Relaxed structures: P63/mmc MoTe2(0001) on Cmcm InBr(010)

9 cells of MoTe2(0001) on 5 of InBr(010), with [1-100] along [10-1]; the film is strained by +4.1% and +0.1% in the plane and −1.5% along its normal. The learned potential PET-MAD placed the film on the substrate, for up to three pairs of terminations. DFT then relaxed up to 6 Å on each side of the interface, with the rest of the substrate held and the rest of the film rigid, and the same atoms of each slab alone.

The interface (40 Br, 40 In, 36 Mo and 72 Te atoms), relaxed in r2SCAN+rVV10:
188
Lattice="4.4992 4.5398 0 -13.4975 9.0797 0 0 0 64" pbc="T T F"
In -4.498 3.402 7.223
In 0.002 3.402 7.223
In -8.997 7.942 7.223
In -4.498 7.942 7.223
In -8.997 12.482 7.223
Br -6.749 5.682 7.811
Br -2.25 5.682 7.811
Br 2.249 5.682 7.811
Br -11.248 10.221 7.811
Br -6.749 10.221 7.811
Br -4.499 3.412 10.214
Br 0 3.412 10.214
Br -8.998 7.952 10.214
Br -4.499 7.952 10.214
Br -8.998 12.492 10.214
In -6.748 5.678 10.794
In -2.249 5.678 10.794
In 2.25 5.678 10.794
In -11.247 10.218 10.794
In -6.748 10.218 10.794
In -2.25 3.405 13.366
In 2.25 3.405 13.366
In -11.248 7.945 13.366
In -6.749 7.945 13.366
In -2.25 7.945 13.366
Br 0 1.135 13.96
Br -4.499 5.675 13.96
Br 0 5.675 13.96
Br -8.998 10.215 13.96
Br -4.499 10.215 13.96
Br -2.25 3.405 16.351
Br 2.25 3.405 16.351
Br -11.248 7.945 16.351
Br -6.749 7.945 16.351
Br -2.25 7.945 16.351
In 0 1.135 16.945
In -4.499 5.675 16.945
In 0 5.675 16.945
In -8.998 10.215 16.945
In -4.499 10.215 16.945
In -4.499 3.405 19.474
In 0 3.405 19.474
In -8.998 7.945 19.474
In -4.499 7.945 19.474
In -8.998 12.485 19.474
Br -6.749 5.675 20.068
Br -2.25 5.675 20.068
Br 2.25 5.675 20.068
Br -11.248 10.215 20.068
Br -6.749 10.215 20.068
Br -4.499 3.405 22.459
Br 0 3.405 22.459
Br -8.998 7.945 22.459
Br -4.499 7.945 22.459
Br -8.998 12.485 22.459
In -6.749 5.675 23.053
In -2.25 5.675 23.053
In 2.25 5.675 23.053
In -11.248 10.215 23.053
In -6.749 10.215 23.053
In -2.217 3.424 25.61
In 2.266 3.407 25.615
In -11.234 7.947 25.611
In -2.251 7.938 25.623
In -6.704 7.961 25.615
Br 0.003 1.141 26.163
Br -4.519 5.64 26.162
Br 0.04 5.72 26.169
Br -8.994 10.205 26.161
Br -4.456 10.274 26.177
Br 2.276 3.389 28.603
Br -2.184 3.49 28.595
Br -2.297 7.891 28.61
Br -11.268 7.95 28.601
Br -6.645 8.019 28.597
In 0.003 1.144 29.149
In -8.992 10.197 29.149
In -4.542 5.619 29.154
In 0.082 5.739 29.159
In -4.418 10.305 29.168
Te 1.687 1.731 32.339
Te -4.33 3.251 32.329
Te -0.825 4.245 32.34
Te 2.658 5.268 32.332
Te -6.825 5.766 32.329
Te -3.316 6.786 32.346
Te -9.322 8.278 32.33
Te -5.834 9.3 32.341
Te -8.327 11.837 32.34
Mo -0.339 2.22 34.1
Mo 3.155 3.248 34.104
Mo -2.841 4.748 34.101
Mo 0.652 5.765 34.103
Mo -8.837 6.26 34.104
Mo -5.344 7.271 34.101
Mo -1.835 8.291 34.107
Mo -11.33 8.786 34.104
Mo -7.85 9.798 34.1
Te 1.677 1.733 35.869
Te -4.325 3.25 35.873
Te -0.826 4.25 35.866
Te 2.668 5.269 35.87
Te -6.824 5.771 35.874
Te -3.325 6.779 35.867
Te -9.321 8.287 35.871
Te -5.831 9.299 35.865
Te -8.326 11.827 35.868
Te -0.353 2.229 39.36
Te 3.147 3.237 39.36
Te -2.852 4.751 39.36
Te 0.647 5.76 39.36
Te -8.851 6.264 39.36
Te -5.352 7.273 39.36
Te -1.853 8.282 39.36
Te -11.351 8.786 39.36
Te -7.851 9.795 39.36
Mo 1.661 1.73 41.132
Mo -4.338 3.243 41.132
Mo -0.839 4.252 41.132
Mo 2.66 5.261 41.132
Mo -6.838 5.765 41.132
Mo -3.339 6.774 41.132
Mo -9.337 8.287 41.132
Mo -5.838 9.296 41.132
Mo -8.338 11.818 41.132
Te -0.353 2.226 42.905
Te 3.147 3.235 42.905
Te -2.852 4.748 42.905
Te 0.647 5.757 42.905
Te -8.851 6.261 42.905
Te -5.352 7.27 42.905
Te -1.853 8.279 42.905
Te -11.351 8.784 42.905
Te -7.851 9.792 42.905
Te 1.661 1.732 46.38
Te -4.338 3.245 46.38
Te -0.838 4.254 46.38
Te 2.661 5.263 46.38
Te -6.837 5.768 46.38
Te -3.338 6.776 46.38
Te -9.337 8.29 46.38
Te -5.837 9.299 46.38
Te -8.337 11.821 46.38
Mo -0.351 2.23 48.153
Mo 3.148 3.239 48.153
Mo -2.851 4.752 48.153
Mo 0.649 5.761 48.153
Mo -8.849 6.265 48.153
Mo -5.35 7.274 48.153
Mo -1.851 8.283 48.153
Mo -11.349 8.787 48.153
Mo -7.85 9.796 48.153
Te 1.664 1.731 49.922
Te -4.335 3.244 49.922
Te -0.836 4.253 49.922
Te 2.664 5.262 49.922
Te -6.835 5.766 49.922
Te -3.335 6.775 49.922
Te -9.334 8.288 49.922
Te -5.835 9.297 49.922
Te -8.334 11.819 49.922
Te -0.38 2.209 53.299
Te 3.119 3.218 53.299
Te -2.88 4.732 53.299
Te 0.62 5.74 53.299
Te -8.879 6.245 53.299
Te -5.379 7.254 53.299
Te -1.88 8.263 53.299
Te -11.378 8.767 53.299
Te -7.879 9.776 53.299
Mo 1.634 1.715 55.066
Mo -4.365 3.228 55.066
Mo -0.866 4.237 55.066
Mo 2.634 5.246 55.066
Mo -6.864 5.75 55.066
Mo -3.365 6.759 55.066
Mo -9.364 8.272 55.066
Mo -5.865 9.281 55.066
Mo -8.364 11.803 55.066
Te -0.378 2.209 56.834
Te 3.121 3.218 56.834
Te -2.878 4.731 56.834
Te 0.621 5.74 56.834
Te -8.877 6.244 56.834
Te -5.377 7.253 56.834
Te -1.878 8.262 56.834
Te -11.376 8.766 56.834
Te -7.877 9.775 56.834

The strained slab of P63/mmc MoTe2(0001) alone (36 Mo and 72 Te atoms), relaxed in r2SCAN+rVV10:
108
Lattice="4.4992 4.5398 0 -13.4975 9.0797 0 0 0 38.4" pbc="T T F"
Te 1.693 1.753 6.969
Te -4.304 3.267 6.97
Te -0.805 4.275 6.97
Te 2.693 5.284 6.969
Te -6.804 5.79 6.971
Te -3.305 6.798 6.97
Te -9.306 8.312 6.97
Te -5.806 9.321 6.97
Te -8.306 11.842 6.969
Mo -0.322 2.248 8.734
Mo 3.177 3.257 8.734
Mo -2.82 4.771 8.734
Mo 0.679 5.779 8.734
Mo -8.819 6.285 8.733
Mo -5.319 7.294 8.733
Mo -1.82 8.302 8.733
Mo -11.32 8.806 8.734
Mo -7.821 9.816 8.734
Te 1.693 1.753 10.5
Te -4.305 3.266 10.499
Te -0.806 4.275 10.5
Te 2.693 5.284 10.5
Te -6.805 5.789 10.499
Te -3.305 6.798 10.499
Te -9.306 8.312 10.499
Te -5.806 9.321 10.499
Te -8.306 11.842 10.5
Te -0.356 2.234 13.92
Te 3.143 3.242 13.92
Te -2.856 4.756 13.92
Te 0.644 5.765 13.92
Te -8.854 6.269 13.92
Te -5.355 7.278 13.92
Te -1.856 8.287 13.92
Te -11.354 8.791 13.92
Te -7.855 9.8 13.92
Mo 1.657 1.735 15.691
Mo -4.341 3.248 15.691
Mo -0.842 4.257 15.691
Mo 2.657 5.266 15.691
Mo -6.841 5.77 15.691
Mo -3.342 6.779 15.691
Mo -9.34 8.292 15.691
Mo -5.841 9.301 15.691
Mo -8.341 11.823 15.691
Te -0.356 2.231 17.465
Te 3.143 3.24 17.465
Te -2.855 4.753 17.465
Te 0.644 5.762 17.465
Te -8.854 6.266 17.465
Te -5.355 7.275 17.465
Te -1.856 8.284 17.465
Te -11.354 8.788 17.465
Te -7.854 9.797 17.465
Te 1.658 1.737 20.939
Te -4.341 3.25 20.939
Te -0.841 4.259 20.939
Te 2.658 5.268 20.939
Te -6.84 5.772 20.939
Te -3.341 6.781 20.939
Te -9.34 8.295 20.939
Te -5.84 9.303 20.939
Te -8.34 11.826 20.939
Mo -0.354 2.235 22.713
Mo 3.145 3.244 22.713
Mo -2.854 4.757 22.713
Mo 0.646 5.766 22.713
Mo -8.853 6.27 22.713
Mo -5.353 7.279 22.713
Mo -1.854 8.288 22.713
Mo -11.352 8.792 22.713
Mo -7.853 9.801 22.713
Te 1.661 1.736 24.482
Te -4.338 3.249 24.482
Te -0.839 4.258 24.482
Te 2.66 5.267 24.482
Te -6.838 5.771 24.482
Te -3.338 6.78 24.482
Te -9.337 8.293 24.482
Te -5.838 9.302 24.482
Te -8.337 11.824 24.482
Te -0.383 2.214 27.859
Te 3.116 3.223 27.859
Te -2.883 4.737 27.859
Te 0.617 5.745 27.859
Te -8.882 6.25 27.859
Te -5.382 7.259 27.859
Te -1.883 8.268 27.859
Te -11.381 8.772 27.859
Te -7.882 9.781 27.859
Mo 1.631 1.72 29.625
Mo -4.368 3.233 29.625
Mo -0.869 4.242 29.625
Mo 2.631 5.251 29.625
Mo -6.867 5.755 29.625
Mo -3.368 6.764 29.625
Mo -9.367 8.277 29.625
Mo -5.868 9.286 29.625
Mo -8.367 11.808 29.625
Te -0.381 2.214 31.394
Te 3.118 3.222 31.394
Te -2.881 4.736 31.394
Te 0.618 5.745 31.394
Te -8.88 6.249 31.394
Te -5.38 7.258 31.394
Te -1.881 8.267 31.394
Te -11.379 8.771 31.394
Te -7.88 9.78 31.394
